Relaxed structures: amorphous Si57B19Al12Zr12 oxide

A learned potential made each cell by melting and quenching, and DFT then relaxed it at 0 K.

A cell of the glass, with its volume free (Al4B6O63Si20Zr4), relaxed in r2SCAN+rVV10:
97
Lattice="11.0083 0 0 0 11.0083 0 0 0 11.0083" pbc="T T T"
Si 4.888 4.396 0.178
O 0.718 0.83 0.425
B 0.075 10.614 0.395
O 3.294 0.907 0.581
O 10.132 4.555 0.732
Al 10.545 6.229 0.862
O 0.638 9.523 0.947
O 5.513 3.108 0.967
Si 4.471 10.873 0.983
O 3.66 4.901 1.062
O 4.11 9.306 1.338
O 1.178 6.355 1.519
O 10.008 7.387 2.141
Al 2.595 5.613 2.189
O 4.868 0.413 2.449
Zr 0.978 8.255 2.397
O 7.221 1.815 2.487
Si 6.085 2.985 2.459
O 3.155 7.228 2.682
Si 3.83 8.677 2.823
O 6.807 4.371 2.885
B 8.296 1.793 3.318
O 9.121 5.474 3.432
O 2.524 9.491 3.403
O 8.911 0.597 3.533
O 4.946 2.656 3.603
O 1.99 4.641 3.59
Si 4.202 1.217 3.692
O 0.125 10.173 3.665
O 2.598 1.288 3.844
Si 9.663 6.984 3.826
Si 8.045 4.415 3.942
O 8.744 2.92 3.961
O 8.455 8.102 4.031
O 4.954 8.77 3.962
O 0.302 7.471 4.14
B 1.278 4.158 4.533
Si 9.954 10.895 4.504
Zr 1.732 10.751 4.838
O 4.562 0.242 4.971
O 6.867 9.99 5.135
Si 5.291 9.808 5.17
O 10.883 0.903 5.425
O 0.54 3.577 5.378
O 7.405 4.7 5.398
Si 8.066 8.931 5.378
O 9.827 6.553 5.543
O 9.332 9.932 5.626
Al 0.485 7.316 5.957
O 1.385 8.978 6.092
O 1.663 6.045 6.281
O 7.784 8.02 6.644
O 4.692 9.284 6.588
O 2.252 0.413 6.781
Zr 10.449 2.285 6.893
O 8.673 3.004 6.898
Si 7.594 4.239 6.95
Al 8.949 6.818 7.042
O 3.899 5.043 7.377
O 6.184 3.723 7.562
Si 2.547 5.94 7.619
O 3.934 2.372 7.684
O 10.572 7.367 7.667
O 8.209 5.458 7.781
Si 2.562 1.566 7.855
O 1.352 2.745 7.878
B 4.967 9.678 7.91
Zr 2.176 9.308 7.968
Si 4.667 3.8 8.083
O 2.785 7.44 8.156
O 6.224 9.891 8.348
O 10.117 1.092 8.455
O 3.924 9.886 8.73
O 1.796 5.147 8.857
O 0.594 9.23 9.132
O 2.262 0.787 9.244
Si 1.105 3.775 9.22
O 10.49 3.872 9.206
Si 10.562 7.988 9.2
O 8.979 8.408 9.334
O 7.788 0.389 9.579
O 4.515 3.892 9.688
Si 9.302 0.827 9.855
Si 6.678 10.28 9.867
B 8.039 7.998 10.245
O 7.942 4.373 10.328
O 10.859 6.922 10.322
O 1.776 2.993 10.477
Si 9.442 3.78 10.535
O 7.085 8.888 10.621
Si 2.033 1.39 10.743
O 9.281 2.192 10.732
B 7.333 5.556 10.678
O 8.088 6.707 10.731
O 9.867 10.621 10.794
O 5.585 10.948 10.853
O 6.01 5.576 10.999

A cell of the glass, with its volume free (Al5B7O66Si20Zr4), relaxed in r2SCAN+rVV10:
102
Lattice="11.3996 0 0 0 11.3996 0 0 0 11.3996" pbc="T T T"
O 4.954 9.104 0.037
Si 6.682 5.697 0.176
O 9.278 10.383 0.603
O 5.607 6.699 0.839
O 6.427 1.927 0.952
Si 7.634 3.038 1.039
O 6.839 4.466 1.236
Si 1.299 5.878 1.205
Si 5.594 8.272 1.259
O 7.121 8.803 1.341
O 2.247 7.144 1.442
O 4.076 3.134 1.557
Si 8.525 9.466 1.723
O 11.198 6.189 1.805
O 1.756 4.462 1.856
Si 5.189 2.01 2.008
O 9.605 8.293 2
O 4.421 0.589 2.207
O 8.435 2.912 2.449
O 4.64 8.521 2.511
Si 2.863 3.547 2.565
Si 10.517 7.254 2.811
Al 3.018 7.979 2.754
O 8.237 10.418 2.994
O 2.284 2.138 3.158
O 2.145 9.594 3.229
Zr 2.959 0.292 3.475
O 5.759 2.524 3.453
O 0.342 8.11 3.487
B 0.786 9.387 3.52
O 3.451 4.439 3.805
O 11.367 10.445 3.831
Zr 7.338 3.591 3.916
O 9.624 6.563 3.969
O 7.185 5.57 4.127
O 3.055 6.843 4.053
O 7.561 8.225 4.249
B 3.445 5.654 4.43
Si 7.568 9.847 4.356
Si 8.136 6.765 4.628
O 6.099 10.4 4.651
O 10.421 1.331 4.969
Si 11.369 0.026 5.143
O 1.519 0.441 5.23
O 3.917 0.466 5.176
O 8.285 2.88 5.473
O 8.552 10.338 5.526
O 3.884 5.5 5.795
Si 9.568 2.17 6.101
O 8.275 6.725 6.237
O 1.55 4.321 6.324
O 4.627 8.462 6.259
Zr 4.985 10.387 6.275
Al 2.619 1.2 6.434
O 10.884 10.622 6.491
Si 3.128 4.32 6.639
O 3.659 2.751 6.655
O 10.508 3.305 6.785
Si 9.294 10.813 6.852
O 9.12 1.014 7.183
Si 0.624 3.391 7.34
O 1.294 1.942 7.413
B 7.744 6.544 7.465
Zr 4.446 6.993 7.531
O 6.481 10.495 7.544
O 3.315 11.385 7.55
O 6.48 5.808 7.601
O 2.552 7.302 7.877
O 3.648 4.712 8.148
O 8.731 10.003 8.126
O 5.945 3.21 8.297
Al 4.27 3.03 8.429
B 7.397 10.053 8.462
O 8.29 4.215 8.625
O 8.295 7.033 8.555
O 0.673 4.25 8.732
Si 6.73 4.527 8.711
B 1.611 7.769 8.721
O 0.51 6.982 8.968
O 5.041 8.101 9.02
Si 3.374 0.258 9.18
O 1.782 9.003 9.293
O 3.626 1.818 9.427
O 10.404 2.327 9.509
B 10.315 1.088 9.65
O 4.619 10.75 9.594
Si 0.389 5.535 9.661
O 7 9.669 9.714
O 10.26 11.236 9.809
Al 9.378 3.777 9.859
Si 5.393 9.389 9.936
O 10.188 5.4 10.038
O 2.043 11.21 10.014
O 6.16 5.079 10.141
Al 9.099 6.946 10.063
B 1.437 9.994 10.162
O 9.873 8.462 10.296
Si 10.284 9.87 10.85
O 1.232 5.527 11.015
O 8.587 3.062 11.184
O 0.483 9.875 11.158
O 8.086 6.411 11.335

A cell of the glass, with its volume free (Al3B7O65Si20Zr5), relaxed in r2SCAN+rVV10:
100
Lattice="10.9747 0 0 0 10.9747 0 0 0 10.9747" pbc="T T T"
Si 9.125 10.54 0.05
Al 4.726 0.733 0.052
O 0.968 8.236 0.38
Si 2.455 4.904 0.537
O 8.647 0.924 0.743
O 10.08 6.34 0.653
O 4.813 2.273 0.926
O 7.37 7.494 0.859
Zr 8.506 5.184 0.968
O 4.027 10.532 1.143
O 10.024 9.822 1.152
Si 1.431 2.311 1.371
O 9.008 3.385 1.447
O 3.376 5.896 1.404
O 1.595 3.935 1.538
Si 0.416 9.126 1.616
B 6.544 6.83 1.794
O 0.018 1.763 1.882
Si 9.373 1.881 1.855
O 1.473 10.278 1.943
O 2.676 1.644 2.176
O 7.02 5.646 2.227
O 5.401 7.414 2.182
Si 3.043 10.024 2.314
Si 4.281 2.043 2.405
O 3.073 8.398 2.383
Si 3.864 7.016 2.466
O 0.079 8.163 2.867
O 5.325 1.003 3.062
O 8.883 1.411 3.332
O 6.788 10.111 3.255
O 8.48 8.454 3.386
O 4.116 3.227 3.529
B 6.195 0.262 3.811
O 9.713 6.108 3.815
Si 9.854 7.733 3.852
O 3.231 10.561 3.88
O 3.649 6.462 3.961
B 7.467 9.171 3.988
O 9.104 3.528 4.269
B 9.112 2.16 4.474
O 2.136 1.879 4.857
Si 3.324 2.996 4.927
Si 9.452 4.948 4.948
Si 2.384 0.24 5.123
O 6.493 0.623 5.073
O 0.955 10.415 5.131
O 7.11 8.842 5.248
Si 3.985 5.736 5.335
O 10.28 8.264 5.335
O 5.526 5.281 5.38
O 2.916 4.473 5.473
O 9.341 1.555 5.665
O 10.793 4.717 5.812
O 8.175 5.5 5.792
Al 6.019 1.849 6.139
O 4.325 2.398 6.066
Si 0.401 9.219 6.061
O 6.967 3.252 6.269
Si 6.792 4.832 6.298
O 3.026 0.154 6.605
O 3.755 6.717 6.61
O 1.572 8.276 6.63
B 6.956 8.991 6.582
O 6.008 8.311 7.243
O 7.879 9.755 7.321
O 10.578 9.932 7.3
Zr 9.655 1.011 7.547
Zr 0.622 4.201 7.509
Si 2.43 7.213 7.483
Al 3.715 1.417 7.612
O 5.548 1.14 7.712
O 6.428 5.349 7.818
O 1.659 5.862 7.8
O 10.881 2.37 7.991
O 2.501 2.782 8.144
O 8.646 7.048 8.244
O 8.009 1.59 8.436
O 10.105 5.089 8.533
Zr 9.183 8.972 8.535
B 9.753 6.368 8.647
Zr 5.098 7.33 8.698
O 3.189 7.865 8.751
Si 6.51 1.584 9
O 6 3.118 9.279
O 10.66 7.333 9.284
Si 6.339 4.69 9.356
O 3.703 1.249 9.569
O 9.802 10.73 9.559
Si 2.693 2.546 9.76
O 5.202 5.696 9.889
O 5.938 8.427 10.142
O 6.24 0.57 10.201
O 7.702 4.906 10.19
O 3.193 3.932 10.434
O 8.101 9.305 10.488
O 1.449 5.767 10.588
O 1.498 2.016 10.727
Si 0.33 6.894 10.755
B 7.049 8.417 10.866

A cell of the glass, with its volume free (Al5B7O66Si20Zr4), relaxed in r2SCAN+rVV10:
102
Lattice="11.2415 0 0 0 11.2415 0 0 0 11.2415" pbc="T T T"
O 11.236 8.436 0.305
O 2.062 3.976 0.366
Al 1.72 8.107 0.521
O 6.229 1.875 0.583
O 8.834 4.441 0.557
Si 7.924 10.058 0.64
O 10.953 2.933 0.834
Si 3.046 5.161 0.828
O 1.984 6.424 1.301
O 4.354 11.194 1.277
Al 9.841 7.923 1.439
O 2.606 9.193 1.445
Si 5.757 0.712 1.626
O 9.16 9.631 1.634
O 6.793 10.683 1.565
Si 9.897 3.848 1.705
O 3.997 4.532 1.933
O 10.73 5.072 2.299
Si 3.52 10.198 2.263
O 8.495 7.212 2.374
O 9.049 2.988 2.736
Al 0.822 6.048 2.734
O 11.218 7.643 2.742
O 5.61 1.492 3.016
O 4.536 9.307 3.195
O 2.633 11.135 3.235
Zr 4.776 3.302 3.368
O 6.555 4.292 3.392
Al 9.029 10.114 3.421
O 8.612 0.512 3.487
Si 7.742 7.496 3.767
Si 9.183 1.915 3.935
B 11.204 8.469 3.899
O 10.655 9.682 3.871
O 1.81 5.425 3.97
O 6.026 7.245 3.951
O 10.788 1.803 4.234
O 7.927 9.029 4.176
O 3.328 2.262 4.323
Si 4.767 8.237 4.367
Si 2.815 0.773 4.584
O 4.388 4.966 4.739
O 3.445 7.333 4.664
O 8.114 6.344 4.851
Zr 6.482 5.193 5.037
Si 3.001 5.786 4.965
O 0.454 7.889 5.037
B 0.079 0.994 5.175
O 1.383 0.767 5.325
O 8.458 2.457 5.282
O 3.689 11.135 5.63
O 6.016 3.246 5.76
O 5.054 8.943 5.809
O 10.504 0.384 6.128
Si 7.206 2.308 6.285
O 2.599 5.468 6.516
O 6.831 0.772 6.637
Si 4.088 9.962 6.639
Zr 10.9 8.017 6.827
O 9.298 9.263 6.857
O 9.632 6.546 7.187
O 1.678 3.444 7.421
O 7.172 5.334 7.403
O 2.865 9.173 7.373
Si 11.068 0.125 7.611
B 2.424 4.604 7.551
O 7.628 3.003 7.738
O 4.858 10.652 7.866
Si 6.296 0.076 8.012
O 0.791 1.314 8.014
O 1.07 7.34 8.043
Si 8.412 6.182 8.134
O 0.313 9.891 8.11
B 6.985 4.147 8.186
Si 8.815 9.813 8.248
B 1.113 2.608 8.347
O 7.275 10.086 8.411
O 9.558 0.136 8.484
Si 2.39 8.14 8.525
O 3.002 4.813 8.792
O 3.614 7.13 8.842
O 7.811 7.389 9.03
O 6.291 1.131 9.205
O 8.951 5.094 9.233
O 6.384 4.121 9.383
B 3.498 5.906 9.449
O 9.531 8.969 9.513
O 0.79 2.954 9.607
O 1.869 8.748 10.002
Al 0.098 9.465 10.032
O 9.25 2.188 10.075
Si 9.703 0.666 10.173
B 8.41 7.982 10.174
Zr 7.211 2.468 10.251
O 11.059 11.156 10.531
O 11.12 5.174 10.696
Si 9.516 5.429 10.696
O 3.783 5.835 10.79
O 8.408 0.011 10.89
Si 0.618 3.726 10.982
O 9.2 7.015 11.041
O 7.571 8.762 10.994

A cell of the glass, with its volume free (Al4B6O63Si20Zr4), relaxed in r2SCAN+rVV10:
97
Lattice="10.9759 0 0 0 10.9759 0 0 0 10.9759" pbc="T T T"
Si 6.643 0.854 0.011
O 8.078 8.614 0.004
O 3.561 2.827 0.052
Zr 9.153 10.313 0.052
B 4.951 2.949 0.166
Si 7.07 7.384 0.223
O 2.375 0.433 0.311
Zr 1.385 4.14 0.382
O 10.536 3.547 0.481
Si 4.777 9.409 0.515
O 5.594 8.035 0.617
O 5.601 10.788 0.666
O 10.356 0.872 0.831
O 5.466 3.849 1.041
O 7.634 1.206 1.265
Si 10.544 2.287 1.514
O 7.42 6.466 1.485
O 3.608 9.495 1.661
O 1.253 5.395 1.827
Si 2.562 10.727 1.785
O 1.265 2.558 1.99
O 9.575 9.486 2.099
O 1.153 10.261 2.415
O 0.677 7.74 2.507
O 9.392 2.591 2.64
Si 7.962 1.789 2.742
Si 5.462 3.695 2.656
O 3.159 0.902 2.763
Si 0.033 9.168 2.777
O 3.863 3.376 2.991
Al 6.722 6.643 3.017
Si 2.545 2.361 3.116
O 6.639 2.683 3.13
Si 0.904 6.271 3.15
O 6.595 9.266 3.096
O 5.763 5.134 3.336
O 5.241 7.506 3.625
O 8.232 0.567 3.744
B 5.53 8.841 3.857
O 10.521 5.892 3.962
O 8.103 7.133 4.044
Zr 8.323 9.606 3.997
O 2.192 6.086 4.087
O 10.437 9.172 4.371
O 1.876 2.565 4.518
Zr 4.084 5.872 4.58
Si 9.152 6.111 4.792
O 4.992 9.64 4.84
O 8.389 4.687 4.962
O 1.783 8.691 5.275
O 0.593 0.161 5.446
O 6.153 1.079 5.488
Si 0.518 9.574 5.649
Al 1.576 1.493 5.838
B 8.353 3.606 5.787
O 4.486 4.297 5.759
O 7.4 9.735 5.78
Si 5.957 10.458 5.889
O 4.137 7.088 5.983
O 9.463 2.936 6.196
O 7.117 3.157 6.193
O 9.416 6.775 6.244
B 6.228 2.173 6.266
O 3.092 0.949 6.446
Al 2.644 7.813 6.484
O 0.708 2.431 7.035
B 10.519 3.232 7.006
O 10.864 9.151 7.063
O 5.196 2.34 7.294
Si 4.455 3.982 7.321
O 7.306 6.426 7.301
O 1.836 6.469 7.308
B 8.533 7.042 7.273
O 5.263 10.66 7.357
Si 4.188 0.89 7.553
O 2.996 8.95 7.757
O 3.033 3.676 7.922
O 10.656 4.233 7.883
O 5.371 4.942 8.248
O 8.891 7.923 8.241
Al 1.33 3.63 8.349
Si 6.184 6.351 8.489
O 5.218 7.636 8.469
Si 10.353 8.602 8.494
Si 1.611 6.586 8.884
O 3.644 1.01 9.049
Si 3.832 8.322 8.959
O 0.309 7.479 9.198
O 10.292 9.823 9.54
O 1.442 5.086 9.571
O 2.919 7.158 9.678
O 1.459 2.469 9.776
O 7.685 0.256 9.949
O 6.904 6.367 9.932
O 4.115 9.476 10.034
Si 2.729 1.579 10.222
O 5.776 2.12 10.45

A cell of the glass, with its volume free (Al5B7O66Si20Zr4), relaxed in r2SCAN+rVV10:
102
Lattice="11.3051 0 0 0 11.3051 0 0 0 11.3051" pbc="T T T"
O 0.922 0.33 0.01
O 5.486 9.51 0.286
O 0.762 7.016 0.443
O 9.434 9.453 0.525
O 6.497 6.744 0.688
O 2.915 5.335 0.807
Si 2.255 11.171 0.768
O 8.943 0.633 1.162
Zr 10.43 7.899 1.185
O 3.149 1.028 1.317
Si 2.039 6.595 1.32
O 4.672 3.33 1.375
O 7.569 4.406 1.379
O 9.054 6.559 1.377
O 3.078 7.846 1.49
O 5.779 0.463 1.661
Si 7.562 6.002 1.693
Si 5.705 10.141 1.849
Si 3.591 4.352 1.909
Al 4.56 1.713 2
O 1.893 10.129 1.955
O 7.126 9.893 2.54
O 2.361 3.499 2.608
Si 2.939 9.05 2.575
O 4.422 9.692 2.729
Zr 7.92 0.481 2.796
O 1.504 6.276 2.857
O 11.048 8.185 3.043
O 4.231 5.322 3.093
O 7.154 6.418 3.199
O 7.086 2.164 3.468
O 4.702 1.919 3.788
Si 0.977 7.492 3.853
O 2.257 8.517 3.949
B 5.983 2.539 4.142
Si 1.863 3.502 4.128
O 9.252 0.412 4.271
B 7.84 6.781 4.332
O 0.375 3.965 4.363
B 3.91 5.389 4.4
O 8.854 6.012 4.795
O 2.262 2.086 4.895
O 3.145 4.296 4.939
O 7.476 7.962 4.962
O 5.777 3.344 5.197
O 4.215 6.439 5.195
O 0.548 6.835 5.254
Al 4.107 2.692 5.427
Zr 10.582 5.286 5.414
Si 8.94 0.314 5.843
O 7.765 10.473 5.95
O 1.415 0.256 6.092
B 1.582 1.622 6.086
Si 7.663 8.886 6.262
O 8.323 1.735 6.387
B 3.71 6.79 6.438
O 10.206 11.201 6.746
O 3.891 8.082 6.849
O 4.047 2.002 6.988
O 1.144 2.505 6.959
O 10.597 4.505 7.117
O 8.962 8.487 7.141
O 3.053 5.891 7.194
Si 0.427 10.869 7.172
O 6.401 8.665 7.268
O 4.569 10.608 7.261
O 0.621 9.264 7.377
Si 4.88 9.093 7.552
Si 7.761 2.4 7.743
O 7.098 3.878 7.67
Al 4.876 0.861 7.901
O 8.431 6.069 7.939
Al 0.499 3.664 8.099
B 2.127 6.026 8.231
O 6.557 1.389 8.295
Si 9.036 7.489 8.41
O 0.825 0.223 8.608
Si 7.25 5.184 8.617
O 1.524 4.94 8.678
O 1.881 7.323 8.713
Si 0.62 8.314 8.718
O 10.583 7.401 8.821
O 8.809 2.322 8.949
O 5.985 6.193 8.904
O 4.804 8.963 9.275
O 11.067 2.902 9.462
O 8.117 7.976 9.677
O 4.975 0.313 9.772
B 9.811 2.785 9.846
O 0.54 9.341 9.998
Si 0.268 10.968 10.006
Al 6.647 1.028 10.082
O 7.674 4.78 10.118
O 10.004 11.289 10.069
Zr 6.316 7.594 10.275
Si 4.535 10.167 10.396
O 7.518 10.917 10.504
O 3.051 10.278 10.919
O 6.778 2.437 11.024
O 9.358 3.12 11.109
Si 8.957 10.875 11.234
Si 7.82 3.634 11.275
